Relaxed surfaces of CdBeTe2 (Pna21)

Miller indices refer to the conventional cell with roughly a = 7.4 Å, b = 8.7 Å, c = 7.1 Å. A slab's termination, or an adsorbate's site, needn't be the most stable one. Unless it was free, the lattice is the bulk crystal's, which may come from another functional.

A (102) slab (16 Be, 16 Cd and 32 Te atoms), relaxed in r2SCAN+rVV10 with the first 24 atoms held:
64
Lattice="8.611 0 0 0 16.257 0 0 0 27.4035" pbc="T T F"
Te 3.426 13.569 11.758
Te 1.273 4.189 11.951
Te 5.185 4.659 12.134
Be 1.086 1.77 12.335
Cd 5.367 1.853 12.278
Cd 3.244 8.831 12.831
Be 7.525 8.928 12.802
Te 5.579 10.418 12.864
Te 0.879 10.268 13.345
Te 3.032 0.888 13.539
Te 7.732 1.357 13.721
Be 3.22 14.726 13.922
Cd 7.55 14.808 13.865
Cd 1.061 5.53 14.418
Be 5.391 5.626 14.389
Te 7.338 7.117 14.452
Te 3.426 6.967 14.933
Te 1.273 13.844 15.126
Te 5.185 14.313 15.308
Be 1.086 11.425 15.51
Cd 5.367 11.507 15.452
Cd 3.244 2.229 16.005
Be 7.525 2.325 15.976
Te 5.579 3.816 16.039
Te 2.63 14.051 6.987
Te 7.342 4.118 7.938
Be 3.01 12.075 8.13
Te 3.487 4.096 8.44
Te 1.028 10.805 8.62
Cd 1.044 2.813 8.652
Be 5.5 2.847 8.682
Te 5.271 11.58 8.764
Cd 3.194 15.084 9.382
Cd 5.342 9.031 9.633
Te 5.461 0.678 9.673
Be 1.189 8.771 9.715
Te 0.954 0.538 10.22
Be 7.445 15.778 10.209
Te 3.093 7.492 10.319
Cd 7.525 5.057 10.586
Te 7.741 7.895 10.565
Be 3.239 5.004 10.691
Cd 1.127 12.042 11.127
Be 5.363 12.236 11.124
Te 7.375 13.679 11.296
Te 0.861 3.705 16.558
Te 3.033 10.51 16.663
Te 7.725 11.023 16.871
Be 3.206 8.057 17.137
Cd 7.482 8.183 17.12
Te 7.394 0.345 17.466
Be 5.244 15.282 17.61
Cd 1.329 15.131 17.681
Te 3.476 0.551 18.234
Cd 5.863 5.348 18.348
Be 0.589 5.211 18.414
Te 1.248 7.434 18.474
Te 5.109 7.918 18.649
Be 7.597 12.55 18.697
Cd 3.218 12.334 18.754
Cd 7.542 2.204 19.333
Te 5.588 13.625 19.387
Te 0.884 13.355 19.844
Te 7.813 4.647 20.307

A (210) slab (16 Be, 16 Cd and 32 Te atoms), relaxed in r2SCAN+rVV10 with the first 23 atoms held:
64
Lattice="7.0442 0 0 0 18.7154 0 0 0 27.6087" pbc="T T F"
Cd 3.523 14.386 11.461
Te 4.609 16.982 11.521
Be 0.017 16.833 11.699
Be 3.539 3.091 12.393
Te 1.087 3.322 12.408
Te 4.609 5.28 12.518
Be 0.017 5.511 12.534
Be 3.539 10.485 13.228
Te 1.087 10.336 13.405
Cd 0.001 12.932 13.466
Te 4.241 12.792 13.677
Te 0.719 17.579 13.931
Cd 3.523 17.828 13.977
Cd 0.001 1.566 14.32
Te 4.241 1.816 14.366
Te 0.719 6.602 14.62
Cd 3.523 6.462 14.831
Te 4.609 9.058 14.892
Be 0.017 8.909 15.069
Be 3.539 13.883 15.763
Te 1.087 14.114 15.779
Te 4.609 16.072 15.889
Be 0.017 16.303 15.905
Te 0.613 14.603 7.048
Te 4.139 17.851 7.5
Te 0.625 3.68 7.727
Cd 3.159 15.289 7.803
Te 4.6 6.261 8.001
Cd 6.685 16.967 8.036
Cd 3.23 3.938 8.582
Be 6.724 5.579 8.765
Te 1.042 11.152 8.809
Te 4.6 13.215 9.062
Be 0.09 13.38 9.096
Be 3.242 11.333 9.553
Be 3.55 18.385 9.793
Cd 0.015 2.216 10.035
Te 1.074 18.298 10.035
Te 4.249 1.986 10.318
Cd 3.554 6.99 10.495
Te 0.709 6.814 10.564
Cd 0.043 9.6 10.88
Te 4.243 9.727 11.007
Te 0.714 14.506 11.231
Be 3.56 2.49 16.65
Te 1.079 2.455 16.792
Cd 0.024 5.089 16.931
Te 4.246 4.864 17.037
Te 0.725 9.683 17.281
Cd 3.559 9.826 17.415
Te 4.229 12.592 17.739
Be 6.773 0.822 17.846
Cd 0.029 12.407 17.794
Te 0.761 17.396 17.982
Cd 3.636 17.339 18.237
Te 4.569 1.241 18.47
Be 3.315 6.404 18.612
Be 6.846 8.013 18.715
Te 1.07 6.132 19.321
Te 4.599 8.203 19.446
Be 3.177 13.848 19.511
Cd 6.699 15.455 19.71
Te 1.059 13.157 20.286
Te 4.101 15.758 20.528

A (123) slab (24 Be, 24 Cd and 48 Te atoms), relaxed in r2SCAN+rVV10 with the first 34 atoms held:
96
Lattice="13.3206 0 0 -2.4912 16.8111 0 0 0 26.1046" pbc="T T F"
Te 1.327 6.556 10.977
Te 0.45 10.519 11.159
Te 1.956 2.654 11.381
Te 7.132 7.785 11.399
Cd 6.625 0.969 11.498
Cd 6.022 5.19 11.484
Be 5.349 9.469 11.527
Be 4.714 13.661 11.536
Te 8.139 3.339 11.616
Te 6.255 11.748 11.58
Te -0.168 15.022 11.563
Cd 12.584 1.977 11.844
Cd 11.98 6.199 11.83
Be 11.417 10.321 11.819
Be 10.782 14.512 11.828
Te 6.016 15.708 11.798
Te 10.619 12.343 12.962
Te 9.742 16.307 13.143
Te 11.247 8.441 13.366
Te 3.103 13.573 13.383
Be 3.176 2.637 13.52
Te 11.615 3.999 13.548
Cd 2.596 6.757 13.482
Cd 1.993 10.978 13.468
Be 1.32 15.257 13.512
Te 4.717 0.725 13.564
Te 4.11 9.127 13.601
Be 9.244 3.489 13.812
Te 4.478 4.684 13.783
Cd 8.555 7.765 13.828
Cd 7.951 11.986 13.814
Be 7.388 16.108 13.803
Te 9.081 1.32 14.946
Te 8.204 5.283 15.127
Te 6.118 15.737 6.914
Te -0.424 13.241 7.284
Te 1.072 0.265 7.45
Te 7.842 3.751 7.531
Te 0.634 8.62 7.477
Te 7.389 8.837 7.464
Te 0.864 4.129 7.689
Cd 6.518 6.254 7.91
Cd -1.098 10.679 8.008
Cd -0.752 6.328 8.136
Be -1.929 14.857 8.092
Be -0.238 2.101 8.199
Be 4.307 15.482 8.252
Be 5.897 2.839 8.504
Cd 5.322 10.796 8.541
Te 5.374 0.564 8.971
Te 4.472 4.658 9.162
Te 3.741 13.346 9.254
Cd 7.265 16.33 9.293
Te 11.064 2.064 9.445
Be 9.307 3.833 9.484
Be 8.621 8.114 9.468
Te 10.19 6.122 9.569
Te 3.878 8.805 9.689
Te 9.623 14.619 9.65
Cd 2.626 0.403 9.792
Be 2.055 4.521 9.785
Be 1.473 8.751 9.786
Te 10.153 9.968 9.791
Cd 0.914 13.031 9.798
Cd 8.538 12.156 10.047
Te 1.403 2.439 15.294
Te 7.139 14.21 15.311
Te 0.553 6.512 15.491
Te 7.569 9.782 15.476
Be -0.34 4.198 15.615
Be -0.954 8.525 15.569
Cd -1.435 12.537 15.614
Te 0.125 14.899 15.587
Cd -2.163 16.528 15.587
Te 0.48 10.471 15.739
Cd 6.386 0.857 15.903
Be 5.862 5.088 15.879
Be 5.149 9.3 15.853
Cd 4.393 13.486 15.993
Cd 3.496 2.668 16.917
Cd 2.779 6.941 16.903
Be 9.404 10.164 16.931
Cd 10.881 1.513 17.026
Cd 10.168 5.909 16.981
Be 8.838 14.186 16.97
Te 5.386 7.169 17.157
Te 4.285 11.006 17.332
Te 5.974 3.256 17.523
Be 1.949 11.384 17.483
Be 1.574 14.488 17.525
Te 10.968 8.473 17.561
Te 10.028 12.29 17.716
Te 3.647 15.586 17.71
Te 11.954 3.946 17.78
Te 9.752 16.14 17.973
Te 0.976 12.82 18.986
